Relaxed structures from a DFT study of gaseous Mo(EtCp)(CO)2; name: dicarbonyl(ethylcyclopentadienyl)molybdenum

They can include metastable forms and fragments. An ion may have rearranged or come apart. Learned potentials proposed many of the starting structures.

The neutral form of Mo(EtCp)(CO)2 (9 C, 9 H, 1 Mo and 2 O atoms, doublet), relaxed in ωB97X-D3(BJ):
21
pbc="F F F"
Mo -1.265 0.985 0.195
C 0.484 0.786 -1.187
C 0.399 -0.46 -0.478
C 1.474 -1.029 0.412
C 0.971 -1.993 1.484
C -0.824 -1.082 -0.856
C -1.488 -0.242 -1.803
C -0.68 0.903 -2.02
H 1.333 1.468 -1.167
H 2.206 -1.545 -0.234
H 2.018 -0.194 0.882
H 0.481 -2.874 1.038
H 1.806 -2.357 2.102
H 0.246 -1.499 2.149
H -1.188 -2.044 -0.496
H -2.444 -0.453 -2.284
H -0.896 1.721 -2.706
C -1.355 2.947 0.179
O -1.312 4.099 0.118
C -0.316 1.334 1.873
O 0.348 1.533 2.799

The cation of Mo(EtCp)(CO)2 (9 C, 9 H, 1 Mo and 2 O atoms, charge +1, singlet), relaxed in ωB97X-D3(BJ):
21
pbc="F F F"
Mo -0.332 0.198 0.911
C -0.549 0.531 -1.262
C 0.334 -0.598 -1.116
C 1.837 -0.469 -1.145
C 2.252 -0.021 0.27
C -0.392 -1.663 -0.525
C -1.713 -1.199 -0.264
C -1.822 0.156 -0.734
H -0.302 1.477 -1.743
H 2.328 -1.417 -1.407
H 2.136 0.282 -1.89
H 2.263 -0.854 0.992
H 3.247 0.447 0.295
H 1.638 0.853 0.664
H 0.007 -2.645 -0.268
H -2.522 -1.792 0.165
H -2.726 0.762 -0.755
C -0.455 2.144 1.263
O -0.587 3.275 1.347
C -1.883 0.242 2.244
O -2.759 0.289 2.961

The anion of Mo(EtCp)(CO)2 (9 C, 9 H, 1 Mo and 2 O atoms, charge -1, singlet), relaxed in ωB97X-D3(BJ):
21
pbc="F F F"
Mo -0.255 -0.382 1.642
C -0.922 -1.684 -0.279
C -0.165 -0.511 -0.637
C -0.642 0.585 -1.557
C 0.146 1.887 -1.429
C 1.159 -0.687 -0.116
C 1.221 -1.959 0.557
C -0.072 -2.543 0.471
H -1.963 -1.874 -0.544
H -0.596 0.225 -2.604
H -1.705 0.782 -1.339
H 1.2 1.749 -1.722
H -0.281 2.673 -2.075
H 0.126 2.237 -0.386
H 2 -0.012 -0.269
H 2.097 -2.391 1.042
H -0.368 -3.496 0.916
C -1.5 1.058 1.562
O -2.223 1.974 1.356
C 0.964 0.805 2.505
O 1.779 1.565 2.904
